Relaxed structures: F-43m BN(100) on P42/nmc Zn3P2(001)

10 cells of BN(100) on 1 of Zn3P2(001), with [012] along [100]; the film is strained by −1.0% and −1.0% in the plane and +0.5% along its normal. The learned potential PET-MAD placed the film on the substrate, for up to three pairs of terminations. DFT then relaxed up to 6 Å on each side of the interface, with the rest of the substrate held and the rest of the film rigid, and the same atoms of each slab alone.

The interface (B80N80P32Zn48), relaxed in r2SCAN+rVV10:
240
Lattice="7.9961 0 0 0 7.9961 0 0 0 51.2" pbc="T T F"
P 7.993 0.004 6.799
P 7.992 4 6.934
Zn 7.965 1.978 7.928
Zn 7.981 6.024 7.929
Zn 1.621 0.005 8.573
Zn 6.363 0.002 8.58
Zn 1.565 3.997 8.777
Zn 6.416 4 8.781
P 2.014 1.952 9.827
P 5.978 1.953 9.833
P 2.012 6.046 9.822
P 5.979 6.045 9.832
Zn 3.991 5.737 11.049
Zn 0.001 2.228 11.128
Zn 3.992 2.251 11.057
Zn 0.004 5.765 11.127
Zn 1.975 7.991 11.494
Zn 6.022 7.989 11.496
P 3.998 0 12.596
P 3.998 3.998 12.611
P 0 0 12.687
P 0 3.998 12.702
Zn 2.025 3.998 13.819
Zn 5.971 3.998 13.819
Zn 3.998 1.739 14.168
Zn 3.998 6.257 14.168
Zn 0 1.738 14.269
Zn 0 6.259 14.269
P 2.03 2.03 15.475
P 5.967 2.03 15.475
P 2.03 5.967 15.475
P 5.967 5.967 15.475
Zn 1.738 0 16.682
Zn 6.259 0 16.682
Zn 1.739 3.998 16.783
Zn 6.257 3.998 16.783
Zn 3.998 2.025 17.131
Zn 3.998 5.971 17.131
P 3.998 0 18.249
P 0 0 18.264
P 3.998 3.998 18.34
P 0 3.998 18.355
Zn 0 1.973 19.473
Zn 0 6.023 19.473
Zn 2.259 0 19.821
Zn 5.737 0 19.821
Zn 2.261 3.998 19.922
Zn 5.736 3.998 19.922
P 1.969 1.969 21.129
P 6.028 1.969 21.129
P 1.969 6.028 21.129
P 6.028 6.028 21.129
Zn 3.998 2.261 22.335
Zn 3.998 5.736 22.335
Zn 0 2.259 22.436
Zn 0 5.737 22.436
Zn 1.973 0 22.785
Zn 6.023 0 22.785
P 3.998 0 23.902
P 7.993 0.131 23.934
P 4.132 3.927 23.971
P 0.062 3.958 23.972
Zn 2.107 4.322 24.933
Zn 6.108 4.365 25.149
Zn 4.095 1.782 25.523
Zn 0.126 1.927 25.513
Zn 3.839 6.434 25.645
Zn 7.855 6.624 25.623
P 1.684 5.786 26.685
P 5.909 6.182 26.759
P 6.162 2.228 26.943
P 2.032 1.672 26.996
Zn 1.317 3.741 27.963
Zn 6.842 0.256 28.086
Zn 4.061 2.468 28.128
Zn 6.197 4.326 28.166
Zn 3.282 6.274 28.259
Zn 1.765 0.629 29.082
P 3.534 4.309 29.34
P 4.888 7.886 29.554
N 7.651 0.35 29.901
N 0.853 3.555 29.858
N 6.06 5.141 29.911
N 2.405 6.843 29.94
N 4.325 1.572 29.971
B 2.107 3.898 30.649
B 4.811 4.742 30.681
B 6.456 7.945 30.724
B 3.677 7.091 30.825
B 0.682 0.751 30.888
B 2.947 1.447 30.869
B 0.069 3.208 30.934
B 5.205 2.14 30.987
B 6.881 5.43 30.968
B 1.622 6.435 30.995
N 5.912 1.104 31.744
N 2.637 2.714 31.693
N 5.067 3.465 31.677
N 1.832 5.126 31.714
N 4.251 5.904 31.686
N 6.687 6.713 31.725
N 3.406 0.295 31.805
N 0.258 1.945 31.763
N 7.461 4.306 31.782
N 1.031 7.532 31.819
B 3.824 3.116 32.611
B 3.075 5.489 32.62
B 5.434 6.316 32.616
B 4.637 0.685 32.661
B 7.059 1.526 32.667
B 1.473 2.329 32.655
B 6.238 3.875 32.656
B 0.675 4.728 32.675
B 7.842 7.11 32.678
B 2.249 7.91 32.713
N 4.249 1.911 33.546
N 3.455 4.305 33.541
N 5.841 5.101 33.539
N 7.447 0.318 33.57
N 1.85 1.123 33.578
N 6.651 2.712 33.571
N 1.065 3.517 33.564
N 0.254 5.909 33.573
N 2.659 6.692 33.57
N 5.054 7.501 33.552
B 0.655 0.71 34.467
B 3.053 1.509 34.467
B 5.452 2.309 34.467
B 7.851 3.108 34.467
B 2.254 3.908 34.467
B 4.653 4.708 34.467
B 7.051 5.507 34.467
B 1.454 6.307 34.467
B 3.853 7.106 34.467
B 6.252 7.906 34.467
N 3.453 0.31 35.374
N 5.852 1.109 35.374
N 0.255 1.909 35.374
N 2.654 2.709 35.374
N 5.052 3.508 35.374
N 7.451 4.308 35.374
N 1.854 5.107 35.374
N 4.253 5.907 35.374
N 6.652 6.707 35.374
N 1.054 7.506 35.374
B 4.653 0.71 36.282
B 7.051 1.509 36.282
B 1.454 2.309 36.282
B 3.853 3.108 36.282
B 6.252 3.908 36.282
B 0.655 4.708 36.282
B 3.053 5.507 36.282
B 5.452 6.307 36.282
B 7.851 7.106 36.282
B 2.254 7.906 36.282
N 7.451 0.31 37.189
N 1.854 1.109 37.189
N 4.253 1.909 37.189
N 6.652 2.709 37.189
N 1.054 3.508 37.189
N 3.453 4.308 37.189
N 5.852 5.107 37.189
N 0.255 5.907 37.189
N 2.654 6.707 37.189
N 5.052 7.506 37.189
B 0.655 0.71 38.096
B 3.053 1.509 38.096
B 5.452 2.309 38.096
B 7.851 3.108 38.096
B 2.254 3.908 38.096
B 4.653 4.708 38.096
B 7.051 5.507 38.096
B 1.454 6.307 38.096
B 3.853 7.106 38.096
B 6.252 7.906 38.096
N 3.453 0.31 39.003
N 5.852 1.109 39.003
N 0.255 1.909 39.003
N 2.654 2.709 39.003
N 5.052 3.508 39.003
N 7.451 4.308 39.003
N 1.854 5.107 39.003
N 4.253 5.907 39.003
N 6.652 6.707 39.003
N 1.054 7.506 39.003
B 4.653 0.71 39.91
B 7.051 1.509 39.91
B 1.454 2.309 39.91
B 3.853 3.108 39.91
B 6.252 3.908 39.91
B 0.655 4.708 39.91
B 3.053 5.507 39.91
B 5.452 6.307 39.91
B 7.851 7.106 39.91
B 2.254 7.906 39.91
N 7.451 0.309 40.814
N 1.854 1.109 40.822
N 4.253 1.909 40.814
N 6.652 2.709 40.822
N 1.054 3.508 40.814
N 3.453 4.308 40.822
N 5.852 5.107 40.814
N 0.255 5.907 40.822
N 2.653 6.706 40.814
N 5.052 7.506 40.822
B 0.636 0.705 41.707
B 3.072 1.516 41.708
B 5.434 2.304 41.707
B 7.87 3.115 41.708
B 2.236 3.903 41.707
B 4.671 4.714 41.708
B 7.033 5.502 41.707
B 1.473 6.313 41.708
B 3.835 7.101 41.707
B 6.27 7.912 41.708
N 3.453 0.31 42.635
N 5.852 1.11 42.636
N 0.254 1.909 42.635
N 2.653 2.709 42.636
N 5.052 3.508 42.635
N 7.451 4.308 42.636
N 1.853 5.107 42.635
N 4.253 5.907 42.636
N 6.651 6.707 42.635
N 1.054 7.506 42.636
B 2.167 0.171 43.467
B 4.74 0.447 43.468
B 6.965 1.77 43.467
B 1.542 2.046 43.468
B 3.766 3.369 43.467
B 6.34 3.645 43.468
B 0.568 4.968 43.467
B 3.141 5.244 43.468
B 5.365 6.568 43.467
B 7.939 6.843 43.468
N 1.856 1.109 44.427
N 6.654 2.708 44.427
N 3.456 4.307 44.427
N 0.257 5.907 44.427
N 5.055 7.506 44.427
